Relaxed structures: amorphous SiO2/HfO2 with an oxide layer of 75% Ga and 25% Mg

Each slab has the added oxide between SiO2 below and HfO2 above. Learned potentials melted, quenched and relaxed it. DFT then relaxed only its middle, for up to 12 steps.

A slab (Ga6Hf24Mg2O107Si24), relaxed in r2SCAN:
163
Lattice="10.5 0 0 0 10.5 0 0 0 28" pbc="T T F"
O 5.556 5.339 5.087
O 2.915 6.08 5.114
O 3.831 10.454 5.127
O 4.749 7.971 5.208
O 6.627 9.704 5.231
O 1.243 9.675 5.362
O 7.293 3.114 5.639
Si 4.431 6.442 5.593
O 9.223 9.119 5.629
O 1.045 4.351 5.748
O 0.517 7.113 5.746
Si 5.069 9.499 5.666
Si 2.395 0.167 5.925
O 1.891 1.73 5.98
Si 1.555 5.878 6.004
O 9.864 2.401 6.051
Si 6.113 4.17 6.086
Si 0.204 8.68 6.138
Si 7.862 9.688 6.307
Si 0.844 2.901 6.484
Si 8.362 2.306 6.617
O 4.822 3.277 6.558
O 8.015 0.734 6.796
O 4.457 6.346 7.207
O 5.171 9.845 7.266
O 6.718 4.893 7.424
O 2.683 10.059 7.412
O 7.599 8.615 7.522
O 1.917 5.953 7.585
O 0.293 8.938 7.745
Si 4.509 2.993 8.138
O 8.348 3.036 8.088
O 0.941 3.118 8.098
Si 4.021 10.445 8.247
O 3.85 1.557 8.337
Si 3.371 5.82 8.27
Si 7.117 3.914 8.668
O 3.652 4.265 8.687
O 5.886 2.918 8.985
Si 7.523 8.098 9.027
O 6.437 6.917 9.209
O 9.064 7.646 9.34
Si 10.358 8.621 9.271
O 3.331 6.742 9.575
Si 0.818 3.061 9.704
O 4.208 9.838 9.718
O 10.075 2.098 9.987
O 7.498 4.767 9.994
O 9.937 10.003 9.991
O 0.46 4.572 10.149
O 1.084 7.985 10.089
O 7.07 9.171 10.179
Si 6.5 5.966 10.543
O 2.055 2.467 10.624
Si 2.341 7.214 10.745
Si 9.575 0.83 10.817
O 7.987 1.063 11.088
O 5.144 5.334 11.07
Si 4.008 9.63 11.287
Si 0.407 5.249 11.622
O 3.189 8.291 11.615
O 1.842 6.047 11.742
O 6.971 7.053 11.702
Si 6.901 8.682 11.726
O 9.73 6.316 11.809
O 3.133 0.335 11.935
Si 2.845 2.012 11.987
O 4.225 2.75 12.161
O 5.414 9.42 12.168
O 10.361 0.843 12.258
Ga 7.555 2.141 12.431
Ga 5.211 4.235 12.523
O 8.23 9.095 12.583
O 6.932 3.696 12.721
O 0.205 4.053 12.693
Ga 9.52 7.629 12.965
O 1.943 1.967 13.343
O 0.109 8.964 13.456
Mg 1.627 10.248 13.571
Hf 0.013 2.428 13.779
Ga 9.288 10.278 13.778
O 8.548 1.55 13.857
O 5.003 5.144 14.063
O 6.465 8.173 14.154
O 2.696 8.779 14.39
O 8.962 6.862 14.621
Hf 4.705 8.944 14.572
O 0.262 0.654 14.936
O 4.258 0.246 15.149
O 1.202 6.186 15.09
O 9.815 3.72 15.298
Ga 10.064 5.572 15.347
Si 5.187 5.729 15.503
O 4.252 7.12 15.53
O 8.658 9.706 15.57
Hf 7.607 7.965 15.68
Hf 2.245 7.573 15.921
O 6.668 6.134 16.127
O 5.802 9.137 16.584
O 4.57 4.808 16.669
Hf 10.024 0.153 16.775
O 0.718 8.924 16.791
O 5.428 1.91 17.031
O 0.537 1.982 17.042
Hf 4.419 0.242 17.098
O 9.707 5.488 17.229
Hf 9.467 3.299 17.283
O 3.258 8.778 17.474
O 8.498 1.452 17.551
O 2.304 6.231 17.768
O 7.834 7.818 17.836
Mg 7.681 5.795 17.89
O 7.714 3.871 18.033
O 2.828 0.551 18.33
Hf 3.996 5.158 18.447
Hf 6.626 2.23 18.468
Ga 0.7 5.656 18.509
Hf 6.217 8.628 18.531
O 2.748 3.663 18.619
Hf 1.612 9.026 18.596
Hf 1.681 2.096 18.661
O 0.273 0.093 18.903
O 5.664 0.101 18.934
O 0.119 3.792 18.965
O 5.201 7.01 18.99
O 5.344 3.711 19.123
O 0.323 7.359 19.11
O 1.411 1.935 20.678
O 6.66 1.935 20.676
O 1.412 5.435 20.68
O 6.662 5.437 20.678
O 1.415 8.93 20.683
O 6.662 8.933 20.679
O 4.134 1.943 20.872
O 9.383 1.934 20.87
O 4.133 5.446 20.874
O 9.384 5.438 20.874
O 4.134 8.941 20.873
O 9.386 8.935 20.873
Hf 0 0.186 21.161
Hf 5.249 0.191 21.159
Hf -0.001 3.686 21.16
Hf 5.249 3.694 21.16
Hf 0.003 7.187 21.165
Hf 5.251 7.192 21.162
Hf 2.663 1.942 22.262
Hf 7.911 1.934 22.26
Hf 2.663 5.442 22.266
Hf 7.914 5.436 22.263
Hf 2.666 8.939 22.267
Hf 7.915 8.935 22.263
O 1.368 0.191 22.635
O 6.616 0.189 22.634
O 1.367 3.692 22.636
O 6.617 3.69 22.634
O 1.372 7.186 22.641
O 6.622 7.187 22.636
O 3.81 0.193 22.684
O 9.059 0.185 22.685
O 3.81 3.693 22.686
O 9.059 3.684 22.684
O 3.815 7.194 22.693
O 9.064 7.187 22.691

A slab (Ga6Hf24Mg2O107Si24), relaxed in r2SCAN:
163
Lattice="10.5 0 0 0 10.5 0 0 0 28" pbc="T T F"
O 7.792 6.409 5.106
O 9.318 0.576 5.219
O 5.131 6.697 5.214
O 0.735 9.336 5.243
O 4.4 3.028 5.296
O 6.5 4.325 5.259
O 9.634 3.344 5.389
O 7.236 1.981 5.544
O 1.735 3.892 5.481
O 2.828 7.731 5.503
O 10.344 5.91 5.597
Si 6.416 5.857 5.68
Si 8.843 1.992 5.879
Si 5.953 2.95 5.861
O 9.013 8.357 5.859
Si 0.259 4.372 6
Si 9.833 9.723 5.956
Si 9.035 6.769 6.061
Si 2.049 9.017 6.101
Si 3.193 3.701 6.209
O 2.794 10.474 6.208
Si 3.943 6.858 6.316
O 3.531 5.275 6.69
O 3.059 2.506 7.331
O 6.294 5.914 7.31
O 9.304 1.963 7.448
O 5.747 2.725 7.45
Si 2.815 0.906 7.561
O 0.318 4.396 7.627
O 8.743 6.346 7.634
O 4.352 7.884 7.553
O 1.593 8.544 7.583
O 9.842 10.011 7.556
Si 10.226 0.905 8.283
O 1.346 0.961 8.252
O 3.918 0.04 8.446
Si 7.461 5.685 8.412
O 7.516 4.09 8.729
O 1.803 6.267 8.827
Si 4.362 8.969 8.803
Si 6.374 2.967 8.915
Si 0.625 5.158 9.01
Si 1.807 7.874 9.037
O 7.054 1.593 9.414
O 5.777 8.854 9.64
O 9.896 5.983 9.701
O 6.92 6.452 9.737
O 3.167 8.396 9.745
O 9.59 0.802 9.776
O 8.498 8.384 9.887
O 5.296 3.583 9.973
O 0.603 8.313 10.015
O 0.995 4.013 10.063
Si 9.775 7.473 10.334
Si 6.981 7.973 10.306
Si 8.169 1.151 10.514
O 8.542 2.478 11.378
O 7.55 0.053 11.527
Si 5.424 3.562 11.601
Si 1.167 4.076 11.671
O 9.623 7.155 11.902
O 5.644 2.059 12.009
O 7.01 7.853 11.995
O 1.824 2.65 12.057
O 6.64 4.569 12.06
O 1.865 5.471 12.119
O 10.261 4.017 12.504
O 4.139 4.095 12.456
Ga 6.079 0.441 12.616
Si 9.276 2.79 12.752
O 4.851 9.627 12.809
Si 8.434 7.532 12.901
Ga 2.997 2.863 13.38
Ga 3.149 5.488 13.387
Mg 5.514 8.014 13.535
O 9.578 1.421 13.624
Si 7.21 4.727 13.562
O 7.943 6.188 13.697
O 8.924 8.777 13.769
Mg 3.193 10.044 13.786
O 3.708 1.38 13.926
O 8.232 3.455 13.862
O 4.301 6.619 14.091
Ga 10.164 10.072 14.25
O 6.471 0.995 14.497
O 2.48 4.169 14.636
O 1.421 9.775 14.631
O 6.084 4.527 14.674
Ga 8.14 1.583 15.048
Ga 4.794 1.266 15.394
O 6.063 7.896 15.444
O 4.078 10.001 15.631
O 9.132 0.124 15.709
Hf 5.564 5.99 15.886
O 3.838 2.427 16.53
O 8.032 2.682 16.543
O 7.761 5.701 16.595
Hf 2.2 4.124 16.731
O 3.843 5.272 16.697
O 0.496 5.406 16.653
O 0.414 2.911 16.768
O 0.54 8.148 16.812
O 3.888 7.84 16.884
Hf 2.37 9.297 16.855
Hf 5.569 9.165 17.006
Hf 9.271 4.411 17.068
O 7.655 8.669 17.218
O 6.044 0.701 17.346
Hf 9.529 9.465 17.335
O 0.941 0.077 17.556
O 5.782 5.996 18.033
O 3.659 10.316 18.081
Hf 7.485 1.823 18.32
Hf 0.571 6.75 18.333
Hf 7.586 6.938 18.317
Hf 4.138 1.677 18.365
Hf 0.376 1.765 18.374
Hf 3.843 6.587 18.435
O 9.076 0.55 18.488
O 2.169 5.427 18.532
O 9.282 5.686 18.616
O 2.297 2.671 18.69
O 9.199 3.081 18.806
O 2.231 8.074 18.796
O 5.795 2.82 18.892
O 9.427 8.157 18.907
O 5.732 8.327 18.86
O 0.522 1.748 20.505
O 4.019 1.749 20.505
O 7.52 1.749 20.506
O 0.522 6.999 20.497
O 4.023 7 20.497
O 7.524 7 20.498
O 0.522 4.274 20.695
O 4.019 4.274 20.692
O 7.521 4.276 20.694
O 0.522 9.526 20.694
O 4.027 9.527 20.694
O 7.525 9.529 20.691
Hf 2.27 3.157 20.987
Hf 5.769 3.16 20.984
Hf 9.27 3.16 20.986
Hf 2.274 8.412 20.977
Hf 5.775 8.412 20.978
Hf 9.272 8.411 20.98
Hf 0.522 0.494 22.088
Hf 4.024 0.495 22.087
Hf 7.524 0.495 22.088
Hf 0.523 5.747 22.082
Hf 4.021 5.747 22.08
Hf 7.522 5.748 22.082
O 2.271 7.04 22.45
O 2.27 1.788 22.463
O 5.767 1.792 22.46
O 9.274 1.79 22.46
O 2.272 4.598 22.512
O 5.77 4.602 22.506
O 9.271 4.6 22.509
O 5.772 7.043 22.452
O 9.275 7.041 22.454
O 2.275 9.845 22.507
O 5.777 9.848 22.509
O 9.27 9.847 22.512

A slab (Ga6Hf24Mg2O107Si24), relaxed in r2SCAN:
163
Lattice="10.5 0 0 0 10.5 0 0 0 29" pbc="T T F"
O 3.676 7.601 5.486
O 3.082 10.198 5.62
O 5.307 5.463 5.702
O 2.122 2.226 5.783
O 2.661 4.949 5.777
O 0.123 4.007 5.978
O 5.762 9.239 5.993
Si 3.829 6.07 6.083
O 0.396 0.261 6.211
O 7.866 4.524 6.235
O 7.292 7.121 6.227
Si 4.127 9.036 6.165
O 8.884 2.026 6.336
Si 1.704 3.715 6.34
O 8.358 9.813 6.29
Si 1.979 0.696 6.359
Si 6.698 5.622 6.582
Si 9.169 3.607 6.66
Si 7.172 8.71 6.659
Si 9.377 0.523 6.788
O 3.804 6.419 7.666
O 4.008 9.13 7.782
O 1.901 3.538 7.942
O 2.336 0.606 7.954
O 6.119 5.39 8.134
O 9.402 3.874 8.245
O 7.287 8.563 8.293
O 9.405 0.626 8.415
O 8.967 6.445 8.529
Si 3.455 10.267 8.777
Si 4.685 5.792 8.857
Si 9.754 5.168 9.15
O 0.86 5.498 9.203
Si 8.414 7.812 9.204
O 4.608 0.813 9.3
Si 2.039 4.361 9.335
O 3.642 4.67 9.442
Si 9.53 1.106 9.946
O 2.832 9.44 10.015
O 4.91 6.783 10.09
O 9.425 8.706 10.115
O 0.449 0.477 10.48
O 9.415 2.603 10.475
O 7.564 7.1 10.46
O 1.649 3.596 10.726
O 9.376 5.09 10.694
O 8.321 0.391 10.766
Si 4.707 1.076 10.909
O 6.028 1.869 11.244
O 3.429 1.925 11.407
Si 8.825 9.531 11.434
Si 9.051 3.784 11.555
Si 3.275 9.275 11.565
Si 4.636 6.691 11.674
O 4.632 10.156 11.709
O 7.446 3.881 11.822
Si 2.156 2.716 11.981
O 3.514 7.774 12.047
Si 0.789 0.223 12.052
O 4.071 5.259 12.127
Si 7.498 7.231 12.077
O 7.654 8.856 12.264
O 2.048 9.818 12.438
Si 6.573 2.722 12.501
O 5.964 6.922 12.534
O 1.096 1.693 12.612
O 9.99 9.851 12.576
O 9.826 3.636 12.933
O 8.529 6.53 13.065
O 5.307 3.279 13.346
O 2.626 3.55 13.33
Si 4.087 4.303 13.409
O 7.493 1.825 13.465
O 9.891 1.082 14.69
Hf 9.23 2.929 14.718
Ga 8.237 6.052 14.834
Ga 9.568 9.872 14.847
O 5.257 0.109 14.944
Ga 6.967 0.815 14.922
O 3.961 4.984 14.872
O 7.842 4.319 14.968
O 7.768 9.662 15.053
O 6.719 6.97 15.363
Mg 5.986 8.792 15.363
Mg 2.267 3.788 15.54
Ga 5.069 6.254 15.627
O 0.334 8.905 15.617
O 4.195 7.897 15.706
O 0.36 3.418 15.858
O 7.691 1.967 16.131
O 9.497 6.42 16.149
Ga 4.07 0.616 16.195
O 3.299 2.266 16.172
Hf 0.021 7.694 17.091
O 3.1 9.978 17.347
O 5.032 6.248 17.457
O 5.322 1.272 17.555
O 2.174 4.268 17.636
O 1.972 7.159 17.621
O 5.799 9.008 17.636
Hf 3.825 7.945 17.724
Hf 0.292 2.99 17.821
O 5.517 3.764 17.847
O 8.897 3.913 17.788
O 8.916 8.84 17.818
Hf 7.222 2.656 17.911
O 9.652 1.383 18.16
Hf 3.718 2.697 18.173
Ga 7.278 8.086 18.216
O 1.784 1.764 18.441
O 7.309 6.437 18.932
O 10.493 6.508 18.981
Hf 2.254 0.015 19.21
Hf 5.538 0.019 19.183
O 7.278 1.147 19.235
Hf 5.44 5.295 19.188
Hf 1.976 5.622 19.153
Hf 9.035 10.383 19.205
Hf 8.962 5.244 19.268
O 3.739 6.587 19.437
O 3.912 1.249 19.613
O 0.308 4.045 19.646
O 3.848 9.185 19.64
O 0.415 9.601 19.589
O 7.237 4.014 19.741
O 3.749 4.07 19.715
O 7.256 9.209 19.753
O 2.053 5.202 21.349
O 2.051 10.45 21.344
O 5.551 10.453 21.339
O 9.042 10.453 21.341
O 5.555 5.205 21.35
O 9.044 5.203 21.352
O 2.055 2.673 21.537
O 5.552 2.676 21.543
O 9.05 2.677 21.54
O 2.054 7.923 21.54
O 5.556 7.923 21.543
O 9.053 7.923 21.54
Hf 0.303 3.79 21.829
Hf 3.804 3.79 21.831
Hf 7.301 3.793 21.834
Hf 0.302 9.038 21.826
Hf 3.806 9.037 21.824
Hf 7.303 9.039 21.824
Hf 2.053 1.201 22.927
Hf 5.551 1.199 22.927
Hf 9.049 1.202 22.926
Hf 2.054 6.453 22.932
Hf 5.555 6.452 22.937
Hf 9.052 6.453 22.936
O 0.304 2.346 23.349
O 0.304 5.156 23.304
O 3.803 5.155 23.306
O 7.3 5.156 23.314
O 0.295 10.405 23.297
O 3.805 10.403 23.297
O 7.298 10.406 23.298
O 3.8 2.345 23.356
O 7.301 2.348 23.357
O 0.304 7.599 23.355
O 3.804 7.598 23.354
O 7.306 7.601 23.359

A slab (Ga6Hf24Mg2O107Si24), relaxed in r2SCAN:
163
Lattice="10.5 0 0 0 10.5 0 0 0 29" pbc="T T F"
O 2.317 4.683 5.446
O 4.77 3.497 5.64
O 10.159 4.002 5.609
O 4.715 6.122 5.717
O 7.372 3.883 5.998
Si 3.841 4.795 6.039
O 1.594 2.268 6.22
Si 1.159 3.825 6.235
O 6.919 7.622 6.251
O 6.469 1.469 6.472
Si 6.066 3.047 6.523
O 2.811 0.039 6.593
Si 8.874 3.632 6.56
O 8.157 9.908 6.593
Si 5.41 7.195 6.727
O 4.389 8.449 6.795
O 8.982 2.022 6.854
O 9.612 7.793 7.007
Si 7.846 0.887 7.149
Si 8.081 8.376 7.134
Si 2.26 1.358 7.369
Si 3.17 9.232 7.486
O 3.602 4.779 7.638
O 1.856 8.238 7.652
O 1.033 4.197 7.822
O 8.996 4.578 7.883
O 5.712 3.369 8.095
Si 0.318 7.854 8.128
O 3.384 2.216 8.181
O 5.585 6.609 8.242
O 1.217 0.791 8.472
Si 4.162 3.597 8.58
O 7.768 0.681 8.735
Si 10.361 4.846 8.736
O 7.567 8.204 8.694
O 0.245 6.421 8.902
O 3.718 9.927 8.862
O 10.392 9.069 9.104
Si 7.39 9.675 9.554
Si 5.472 7.453 9.715
Si 0.767 10.319 9.675
O 5.901 9.098 9.933
O 3.933 4.087 10.035
O 3.932 7.761 10.249
O 10.23 4.276 10.261
Si 3.499 9.351 10.369
O 1.894 9.549 10.541
O 10.341 0.691 10.675
O 6.202 6.504 10.808
O 8.181 9.756 10.96
O 7.956 4.628 11.516
Si 3.877 3.912 11.617
Si 9.552 4.923 11.607
O 9.846 6.497 11.583
O 4.055 10.217 11.609
Si 9.368 0 11.765
Si 6.551 5.366 11.898
O 3.521 2.364 11.959
O 5.396 4.243 12.07
O 2.782 4.967 12.106
O 5.939 1.342 12.24
Si 4.37 1.059 12.456
O 10.309 9.501 12.686
O 8.873 1.08 12.886
Ga 10.007 7.644 12.936
O 10.228 4.263 13.038
Ga 7.214 1.842 13.374
Ga 1.553 4.825 13.358
O 6.677 5.933 13.414
O 0.78 6.528 13.923
O 3.907 0.843 14.019
O 8.584 7.912 13.95
O 7.604 3.498 14.087
Mg 10.245 0.315 14.308
O 2.18 3.605 14.53
Si 7.065 4.939 14.637
O 6.668 1.097 14.975
Ga 9.673 4.158 15.061
Mg 5.101 10.365 15.334
O 1.201 0.893 15.435
Hf 2.779 2.016 15.448
O 8.42 5.47 15.397
O 2.677 6.658 15.475
Si 1.026 6.657 15.559
O 8.972 10.236 15.638
O 5.879 4.838 15.726
O 9.611 2.486 15.787
Hf 8.366 8.299 15.796
O 6.419 8.845 15.861
O 0.085 7.872 16.08
O 0.506 5.192 16.18
Hf 8.011 1.342 16.378
O 3.924 8.755 16.532
O 4.372 1.345 16.601
Si 3.269 7.31 16.846
Ga 0.48 1.404 17.259
O 1.933 2.619 17.375
O 7.017 2.97 17.6
O 4.54 6.627 17.648
O 7.052 6.865 17.646
O 6.855 0.124 17.686
Hf 5.914 5.035 17.669
O 1.926 7.14 17.729
Hf 5.695 8.568 17.701
O 8.786 8.77 17.807
O 1.209 10.27 17.869
Ga 0.514 5.088 18.137
O 9.283 1.198 18.226
Hf 5.377 1.534 18.311
Hf 0.398 8.422 18.312
O 4.547 3.728 18.355
O 9.821 3.762 18.45
O 9.986 6.514 18.59
O 4.576 9.969 18.699
Hf 2.745 3.187 19.255
Hf 8.216 3.213 19.277
Hf 8.262 7.105 19.311
Hf 8.252 10.201 19.308
Hf 2.706 10.427 19.358
O 1.671 4.846 19.548
O 7.211 5.024 19.491
O 4.013 1.625 19.705
O 6.823 8.643 19.659
O 7.036 1.531 19.813
O 1.524 1.607 19.803
O 1.735 8.73 19.816
O 9.545 8.721 19.963
O 8.083 3.348 21.427
O 2.833 3.351 21.423
O 8.08 6.847 21.425
O 2.828 6.858 21.421
O 2.834 10.349 21.419
O 8.086 10.342 21.427
O 5.56 3.349 21.621
O 0.307 3.351 21.615
O 5.555 6.849 21.618
O 0.304 6.851 21.615
O 0.309 10.35 21.614
O 5.56 10.349 21.62
Hf 1.425 1.6 21.904
Hf 6.675 1.598 21.913
Hf 1.421 5.102 21.906
Hf 6.672 5.101 21.911
Hf 1.424 8.601 21.903
Hf 6.673 8.599 21.911
Hf 4.088 3.348 23.008
Hf 9.34 3.348 23.008
Hf 9.338 6.849 23.007
Hf 4.085 6.85 23.006
Hf 4.088 10.347 23.005
Hf 9.343 10.346 23.007
O 2.796 1.601 23.376
O 5.236 1.598 23.433
O 8.049 1.601 23.382
O 10.489 1.598 23.428
O 2.792 5.104 23.377
O 5.233 5.099 23.433
O 8.046 5.101 23.381
O 10.486 5.1 23.43
O 2.795 8.605 23.377
O 5.236 8.597 23.433
O 8.046 8.598 23.384
O 10.488 8.599 23.43

A slab (Ga6Hf24Mg2O107Si24), relaxed in r2SCAN:
163
Lattice="10.5 0 0 0 10.5 0 0 0 29" pbc="T T F"
O 1.498 8.148 5.484
O 4.139 8.991 5.614
O 9.318 9.075 5.586
O 3.448 6.298 5.904
O 6.758 9.815 5.854
Si 2.994 7.885 6.087
Si 0.307 8.926 6.276
O 0.81 10.486 6.379
Si 5.265 9.789 6.54
Si 8.231 9.89 6.512
O 5.073 0.924 6.715
O 8.931 0.849 6.904
O 4.364 3.748 6.945
O 0.397 2.699 7.157
Si 3.603 5.219 7.165
Si 0.012 1.104 7.267
Si 4.455 2.186 7.552
O 2.082 4.79 7.596
O 2.952 1.601 7.75
O 2.825 8.132 7.695
O 10.45 8.149 7.694
O 5.263 8.869 7.918
O 8.076 9.159 7.945
Si 1.056 3.74 8.265
O 4.382 6.175 8.273
O 8.307 6.559 8.365
Si 9.045 8.014 8.523
Si 4.171 7.804 8.554
O 0.596 0.721 8.765
O 5.297 2.321 8.951
Si 2.056 1.378 9.083
O 6.665 4.502 9.066
O 10.365 4.466 9.072
O 1.764 2.932 9.523
Si 7.503 5.798 9.548
Si 5.805 3.451 9.986
O 3.853 7.978 10.074
O 9.311 8.173 10.12
O 2.869 0.602 10.204
O 6.51 6.835 10.306
Si 9.954 4.439 10.617
O 8.639 5.377 10.689
O 4.566 3.995 10.86
O 6.944 2.918 11.001
O 9.559 2.941 11.086
O 0.687 4.878 11.658
Si 9.21 8.12 11.727
Si 2.95 0.355 11.81
Ga 3.465 7.979 11.803
Si 6.335 7.177 11.893
Si 8.19 2.815 11.978
O 5.357 8.475 12.171
O 2.454 9.396 12.229
O 9.286 9.644 12.245
O 4.462 0.668 12.298
Mg 1.916 3.339 12.444
O 10.431 7.288 12.371
O 7.835 7.554 12.374
O 1.838 1.383 12.455
O 2.525 6.582 12.49
O 8.05 1.375 12.632
Ga 4.747 4.453 12.624
O 5.617 6.028 12.707
Si 1.01 6.163 12.713
O 8.533 3.921 13.157
Ga 5.353 9.97 13.333
Si 8.629 0.083 13.358
O 5.986 3.365 13.45
O 3.268 4.122 13.645
O 0.638 2.987 13.988
Ga 0.89 1.133 14.079
O 7.228 9.973 14.062
O 0.736 5.562 14.23
O 9.737 0.442 14.457
O 4.256 9.265 14.605
Si 8.214 4.164 14.703
O 5.347 1.191 14.945
Si 5.902 2.68 14.857
O 7.589 5.633 14.892
Si 0.551 4.165 15.07
O 2.051 0.699 15.337
O 7.5 2.828 15.389
Mg 3.412 4.41 15.61
O 9.532 4.098 15.729
Hf 3.811 0.147 15.859
Ga 7.22 9.837 15.934
O 5.11 3.531 15.979
Si 7.332 6.773 16.009
O 8.223 8.194 15.968
O 5.794 7.16 16.161
O 1.591 3.992 16.292
O 5.646 9.96 16.886
O 7.92 0.606 17.108
O 7.915 6.188 17.417
Hf 8.672 2.437 17.539
O 3.486 1.733 17.559
O 3.285 9.513 17.586
O 0.126 2.069 17.714
O 0.198 6.795 17.695
O 3.375 6.999 17.678
O 3.583 4.307 17.768
Hf 5.106 8.159 17.782
O 0.119 9.422 17.802
O 7.075 3.651 17.93
Ga 1.87 2.83 17.999
Hf 5.13 3.022 18.015
Hf 9.021 8.036 18.096
Hf 1.743 8.103 18.191
O 7.112 8.618 18.299
O 5.47 1.344 19.128
O 5.502 6.545 19.064
Hf 7.054 10.474 19.125
Hf 3.554 0.316 19.216
Hf 0.042 0.418 19.207
Hf 7.243 5.348 19.18
Hf 3.616 5.633 19.224
O 8.66 1.417 19.284
Hf 0.099 5.511 19.299
O 1.844 1.41 19.432
O 1.68 4.12 19.462
O 9.032 4.142 19.498
O 8.882 6.69 19.629
O 5.14 9.366 19.64
O 5.281 4.149 19.706
O 1.829 6.701 19.666
O 1.882 9.408 19.72
O 8.945 9.449 19.692
O 0.097 0.036 21.324
O 3.582 0.028 21.318
O 7.101 0.03 21.323
O 0.098 5.285 21.319
O 3.598 5.281 21.322
O 7.08 5.284 21.323
O 0.092 2.762 21.521
O 3.591 2.752 21.505
O 7.086 2.758 21.511
O 0.097 8.008 21.511
O 3.595 8.004 21.513
O 7.098 8.008 21.521
Hf 1.845 3.875 21.802
Hf 5.337 3.877 21.806
Hf 8.839 3.873 21.804
Hf 1.845 9.126 21.804
Hf 5.344 9.119 21.802
Hf 8.848 9.127 21.81
Hf 0.093 1.289 22.907
Hf 3.589 1.288 22.899
Hf 7.089 1.291 22.902
Hf 0.096 6.542 22.901
Hf 3.594 6.538 22.906
Hf 7.093 6.537 22.908
O 8.847 -0.001 23.281
O 1.846 2.44 23.33
O 5.336 2.438 23.33
O 8.835 2.438 23.329
O 1.846 5.248 23.273
O 5.339 5.246 23.284
O 8.842 5.248 23.27
O 1.844 7.69 23.332
O 5.343 7.688 23.333
O 8.849 7.688 23.333
O 1.84 10.497 23.279
O 5.339 10.497 23.266

A slab (Ga6Hf24Mg2O107Si24), relaxed in r2SCAN:
163
Lattice="10.5 0 0 0 10.5 0 0 0 29" pbc="T T F"
O 9.98 6.447 5.417
O 8.835 9.25 5.437
O 8.344 1.584 5.844
O 1.002 4.284 5.763
Si 9.176 7.733 6.055
O 4.013 0.08 6.218
O 3.7 4.014 6.18
O 8.813 4.104 6.158
O 7.734 7.048 6.247
O 5.351 8.254 6.211
O 2.123 1.965 6.283
Si 10.143 5.045 6.257
Si 8.335 0.041 6.366
O 6.27 3.27 6.428
Si 2.203 3.553 6.588
O 1.362 9.98 6.642
Si 7.845 2.907 6.679
O 6.756 10.362 6.705
O 5.545 5.747 6.798
Si 5.262 9.753 6.834
Si 2.582 0.539 6.871
Si 6.294 7.138 6.928
Si 5.084 4.227 6.997
O 10.095 8.07 7.352
O 9.394 0.018 7.621
Si 0.196 9.522 7.707
O 10.331 5.324 7.859
O 1.98 3.914 8.177
O 7.871 2.614 8.294
O 4.989 9.603 8.421
O 2.798 0.661 8.47
O 6.611 7.559 8.476
O 4.756 4.007 8.566
Si 0.583 4.335 8.906
O 10.26 2.956 9.079
O 0.914 9.46 9.156
Si 5.797 8.6 9.46
Si 8.653 2.959 9.615
Si 1.942 0.076 9.733
Si 5.787 3.651 9.902
O 7.523 4.038 10.143
O 5.729 2.119 10.265
O 1.053 4.996 10.295
O 4.621 7.83 10.318
O 6.776 9.39 10.405
Mg 6.881 0.708 10.596
O 0.997 1.107 10.599
O 8.761 1.641 10.629
O 2.93 9.834 10.743
O 5.118 4.641 10.988
O 2.146 7.298 11.088
Si 3.378 8.35 11.198
Si 10.12 1.064 11.457
Si 1.659 5.829 11.546
O 9.706 10.108 11.954
O 2.939 5.168 12.35
Si 4.537 4.774 12.462
O 0.339 5.888 12.494
O 10.217 2.085 12.734
O 3.748 8.555 12.764
O 4.229 0.698 13.232
O 5.487 5.877 13.23
O 4.63 3.361 13.273
O 8.284 6.518 13.408
Ga 9.497 9.493 13.629
Si 9.903 6.432 13.68
Si 3.831 9.725 13.859
O 10.446 7.95 14.039
Si 4.482 2.009 14.144
Si 6.889 5.898 14.076
Si 10.035 1.847 14.328
O 7.283 4.391 14.403
O 7.89 9.393 14.368
O 10.427 0.299 14.712
O 2.451 9.917 14.7
O 5.005 9.353 14.9
O 8.64 2.213 14.962
O 10.242 5.575 15.01
O 3.192 2.245 15.148
O 5.714 1.795 15.202
O 0.728 2.584 15.16
O 6.596 6.771 15.474
Ga 0.686 4.279 15.801
Ga 7.713 8.309 15.759
Hf 7.125 3.104 15.855
Mg 0.43 7.954 15.973
Hf 1.622 0.595 16.078
Ga 3.648 3.608 16.285
O 5.291 4.367 16.277
O 2.347 4.928 16.325
O 9.143 7.542 16.547
Hf 5.178 9.791 16.766
O 3.45 0.395 17.102
O 0.911 9.508 17.098
O 7.086 9.362 17.247
O 7.665 4.597 17.308
O 4.622 7.966 17.305
Hf 5.747 5.993 17.404
O 0.023 4.381 17.509
O 0.365 1.64 17.743
O 7.66 2.002 17.688
O 0.721 6.985 17.739
O 3.662 2.847 17.955
Hf 9.209 6.02 17.959
Ga 2.062 5.8 18.07
Ga 9.166 1.004 18.207
O 7.351 6.9 18.171
O 3.894 5.905 18.417
Hf 3.676 0.972 19.045
O 9.234 9.844 18.954
O 5.092 9.984 18.967
Hf 0.644 8.755 19.056
Hf 0.411 3.227 19.211
Hf 7.504 3.474 19.199
O 5.897 4.731 19.169
Hf 7.521 8.559 19.209
Hf 3.932 8.23 19.279
O 2.421 9.797 19.337
O 1.968 4.558 19.412
Hf 4.036 4.033 19.504
O 9.128 4.603 19.52
O 9.28 7.444 19.631
O 2.127 2.044 19.846
O 9.158 2.084 19.783
O 5.35 2.201 19.781
O 2.115 7.355 19.762
O 5.712 7.549 19.862
O 0.386 3.344 21.404
O 3.884 3.343 21.408
O 7.389 3.347 21.41
O 0.391 8.593 21.417
O 3.9 8.597 21.415
O 7.395 8.598 21.42
O 0.391 0.819 21.599
O 3.891 0.821 21.605
O 7.391 0.824 21.611
O 0.391 6.072 21.603
O 3.891 6.073 21.602
O 7.391 6.074 21.61
Hf 2.14 1.938 21.889
Hf 5.64 1.939 21.896
Hf 9.142 1.939 21.892
Hf 2.142 7.189 21.897
Hf 5.642 7.19 21.902
Hf 9.142 7.192 21.902
Hf 0.388 4.602 22.987
Hf 3.887 4.603 22.989
Hf 7.389 4.604 22.994
Hf 0.393 9.857 22.995
Hf 3.892 9.855 22.997
Hf 7.392 9.856 23.001
O 2.139 0.506 23.42
O 5.639 0.506 23.425
O 9.146 0.507 23.422
O 2.138 3.313 23.358
O 5.638 3.313 23.363
O 9.14 3.315 23.361
O 2.14 5.753 23.418
O 5.636 5.752 23.425
O 9.142 5.754 23.422
O 2.144 8.564 23.366
O 5.643 8.566 23.371
O 9.143 8.565 23.374
